Relaxed structures from a DFT study of SiF2 adsorbed on Mo(110)

They can include metastable forms and reference structures, such as a clean host or a free molecule. Learned potentials proposed many of the starting structures, and made any amorphous part.

A slab (F2Mo64Si), relaxed in rev-vdW-DF2 with the first 32 atoms held:
67
Lattice="10.9074 0 0 -3.6358 10.2836 0 0 0 22.5" pbc="T T F"
Mo 0 0 6
Mo 2.727 0 6
Mo 5.454 0 6
Mo 8.181 0 6
Mo -0.909 2.571 6
Mo 1.818 2.571 6
Mo 4.545 2.571 6
Mo 7.272 2.571 6
Mo -1.818 5.142 6
Mo 0.909 5.142 6
Mo 3.636 5.142 6
Mo 6.363 5.142 6
Mo -2.727 7.713 6
Mo 0 7.713 6
Mo 2.727 7.713 6
Mo 5.454 7.713 6
Mo 0.909 1.285 8.226
Mo 3.636 1.285 8.226
Mo 6.363 1.285 8.226
Mo 9.089 1.285 8.226
Mo 0 3.856 8.226
Mo 2.727 3.856 8.226
Mo 5.454 3.856 8.226
Mo 8.181 3.856 8.226
Mo -0.909 6.427 8.226
Mo 1.818 6.427 8.226
Mo 4.545 6.427 8.226
Mo 7.272 6.427 8.226
Mo -1.818 8.998 8.226
Mo 0.909 8.998 8.226
Mo 3.636 8.998 8.226
Mo 6.363 8.998 8.226
Mo 1.834 2.594 10.429
Mo 2.724 0.002 10.469
Mo 5.453 0.001 10.457
Mo -0.901 2.583 10.462
Mo 4.549 2.567 10.464
Mo 7.28 2.566 10.466
Mo -1.816 5.142 10.457
Mo 0.905 5.145 10.465
Mo 3.64 5.149 10.466
Mo 6.366 5.14 10.466
Mo -2.729 7.717 10.467
Mo -0.007 7.715 10.465
Mo 2.721 7.711 10.466
Mo 5.45 7.709 10.464
Mo 4.543 10.28 10.461
Mo 7.26 10.277 10.459
Mo 0.942 1.272 12.618
Mo 3.656 1.277 12.611
Mo 6.369 1.282 12.61
Mo 9.07 1.287 12.643
Mo 2.719 3.849 12.587
Mo -0.019 3.86 12.601
Mo 5.447 3.858 12.6
Mo 8.179 3.852 12.605
Mo -0.915 6.436 12.605
Mo 1.818 6.424 12.599
Mo 4.542 6.408 12.601
Mo 7.279 6.401 12.588
Mo -1.795 9.006 12.621
Mo 0.91 9.002 12.604
Mo 3.609 9.004 12.593
Mo 6.336 8.976 12.63
Si 10.685 0.47 14.618
F 6.78 9.135 15.019
F -0.363 1.097 16.093

A slab (F2Mo64Si), relaxed in rev-vdW-DF2 with the first 32 atoms held:
67
Lattice="10.9074 0 0 -3.6358 10.2836 0 0 0 22.5" pbc="T T F"
Mo 0 0 6
Mo 2.727 0 6
Mo 5.454 0 6
Mo 8.181 0 6
Mo -0.909 2.571 6
Mo 1.818 2.571 6
Mo 4.545 2.571 6
Mo 7.272 2.571 6
Mo -1.818 5.142 6
Mo 0.909 5.142 6
Mo 3.636 5.142 6
Mo 6.363 5.142 6
Mo -2.727 7.713 6
Mo 0 7.713 6
Mo 2.727 7.713 6
Mo 5.454 7.713 6
Mo 0.909 1.285 8.226
Mo 3.636 1.285 8.226
Mo 6.363 1.285 8.226
Mo 9.089 1.285 8.226
Mo 0 3.856 8.226
Mo 2.727 3.856 8.226
Mo 5.454 3.856 8.226
Mo 8.181 3.856 8.226
Mo -0.909 6.427 8.226
Mo 1.818 6.427 8.226
Mo 4.545 6.427 8.226
Mo 7.272 6.427 8.226
Mo -1.818 8.998 8.226
Mo 0.909 8.998 8.226
Mo 3.636 8.998 8.226
Mo 6.363 8.998 8.226
Mo -0.925 10.261 10.429
Mo 8.172 0.005 10.466
Mo 10.903 0.004 10.464
Mo -0.908 2.57 10.457
Mo 1.82 2.569 10.47
Mo 4.556 2.577 10.459
Mo 7.274 2.575 10.461
Mo -1.812 5.144 10.466
Mo 0.916 5.139 10.466
Mo 3.638 5.138 10.467
Mo 6.366 5.146 10.464
Mo 0.004 7.71 10.465
Mo 2.725 7.712 10.457
Mo 5.451 7.715 10.466
Mo 8.177 7.705 10.466
Mo 1.81 10.271 10.461
Mo 0.888 1.295 12.61
Mo 3.604 1.298 12.619
Mo 6.382 1.283 12.644
Mo 9.083 1.288 12.61
Mo 2.705 3.846 12.622
Mo 0 3.853 12.604
Mo 5.48 3.881 12.627
Mo 8.209 3.85 12.592
Mo -0.909 6.432 12.6
Mo 1.824 6.417 12.605
Mo 7.275 6.446 12.601
Mo 4.537 6.455 12.588
Mo -1.809 9.005 12.587
Mo 0.927 8.995 12.6
Mo 3.638 9.002 12.605
Mo 6.37 8.997 12.6
Si 4.767 2.11 14.617
F 5.046 3.726 15.019
F 4.899 1.483 16.093

A slab (F2Mo64Si), relaxed in rev-vdW-DF2 with the first 32 atoms held:
67
Lattice="10.9074 0 0 -3.6358 10.2836 0 0 0 22.5" pbc="T T F"
Mo 0 0 6
Mo 2.727 0 6
Mo 5.454 0 6
Mo 8.181 0 6
Mo -0.909 2.571 6
Mo 1.818 2.571 6
Mo 4.545 2.571 6
Mo 7.272 2.571 6
Mo -1.818 5.142 6
Mo 0.909 5.142 6
Mo 3.636 5.142 6
Mo 6.363 5.142 6
Mo -2.727 7.713 6
Mo 0 7.713 6
Mo 2.727 7.713 6
Mo 5.454 7.713 6
Mo 0.909 1.285 8.226
Mo 3.636 1.285 8.226
Mo 6.363 1.285 8.226
Mo 9.089 1.285 8.226
Mo 0 3.856 8.226
Mo 2.727 3.856 8.226
Mo 5.454 3.856 8.226
Mo 8.181 3.856 8.226
Mo -0.909 6.427 8.226
Mo 1.818 6.427 8.226
Mo 4.545 6.427 8.226
Mo 7.272 6.427 8.226
Mo -1.818 8.998 8.226
Mo 0.909 8.998 8.226
Mo 3.636 8.998 8.226
Mo 6.363 8.998 8.226
Mo 4.559 2.591 10.431
Mo 8.166 7.693 10.431
Mo 0 -0.001 10.47
Mo 2.727 0 10.455
Mo 5.454 0.001 10.471
Mo 8.181 0 10.461
Mo -0.902 2.566 10.472
Mo 1.818 2.571 10.47
Mo 7.274 2.569 10.464
Mo -1.815 5.14 10.464
Mo 0.909 5.142 10.461
Mo 3.633 5.144 10.464
Mo 6.363 5.142 10.46
Mo 0 7.713 10.471
Mo 2.72 7.718 10.472
Mo 5.451 7.714 10.464
Mo 0.909 1.286 12.647
Mo 3.655 1.315 12.598
Mo 6.375 1.269 12.611
Mo 9.087 1.288 12.6
Mo 5.445 3.843 12.587
Mo -0.003 3.858 12.601
Mo 2.707 3.864 12.611
Mo 8.167 3.866 12.6
Mo -0.889 6.42 12.611
Mo 1.821 6.424 12.601
Mo 4.558 6.418 12.6
Mo 7.281 6.441 12.588
Mo -1.839 8.97 12.597
Mo 0.911 8.996 12.648
Mo 3.639 8.996 12.6
Mo 6.35 9.014 12.611
Si -0.896 10.275 14.567
F 1.739 0.693 15.646
F 0.137 9.548 15.603

A slab (F2Mo64Si), relaxed in rev-vdW-DF2 with the first 32 atoms held:
67
Lattice="10.9074 0 0 -3.6358 10.2836 0 0 0 22.5" pbc="T T F"
Mo 0 0 6
Mo 2.727 0 6
Mo 5.454 0 6
Mo 8.181 0 6
Mo -0.909 2.571 6
Mo 1.818 2.571 6
Mo 4.545 2.571 6
Mo 7.272 2.571 6
Mo -1.818 5.142 6
Mo 0.909 5.142 6
Mo 3.636 5.142 6
Mo 6.363 5.142 6
Mo -2.727 7.713 6
Mo 0 7.713 6
Mo 2.727 7.713 6
Mo 5.454 7.713 6
Mo 0.909 1.285 8.226
Mo 3.636 1.285 8.226
Mo 6.363 1.285 8.226
Mo 9.089 1.285 8.226
Mo 0 3.856 8.226
Mo 2.727 3.856 8.226
Mo 5.454 3.856 8.226
Mo 8.181 3.856 8.226
Mo -0.909 6.427 8.226
Mo 1.818 6.427 8.226
Mo 4.545 6.427 8.226
Mo 7.272 6.427 8.226
Mo -1.818 8.998 8.226
Mo 0.909 8.998 8.226
Mo 3.636 8.998 8.226
Mo 6.363 8.998 8.226
Mo 1.836 2.591 10.428
Mo 5.441 7.689 10.427
Mo 2.727 0 10.466
Mo 5.454 0.001 10.46
Mo 8.183 -0.001 10.479
Mo 10.903 0.003 10.46
Mo -0.907 2.569 10.479
Mo 4.548 2.57 10.461
Mo 7.28 2.565 10.47
Mo -1.819 5.142 10.46
Mo 0.906 5.143 10.466
Mo 3.637 5.141 10.46
Mo 6.365 5.139 10.461
Mo -2.727 7.713 10.466
Mo -0.008 7.719 10.473
Mo 2.725 7.715 10.466
Mo 0.948 1.312 12.59
Mo 3.652 1.27 12.611
Mo 6.347 1.285 12.601
Mo 2.717 3.846 12.587
Mo -0.011 3.862 12.611
Mo 5.444 3.863 12.596
Mo 8.176 3.872 12.601
Mo -0.91 6.433 12.6
Mo 1.832 6.417 12.602
Mo 4.551 6.44 12.587
Mo 7.292 6.417 12.611
Mo 0.903 8.997 12.6
Mo 3.626 9.007 12.611
Mo 6.35 8.953 12.589
Mo 9.045 1.317 12.674
Mo -1.824 9.003 12.652
Si 10.744 0.113 14.517
F 9.449 1.034 15.102
F -3.169 9.941 15.93
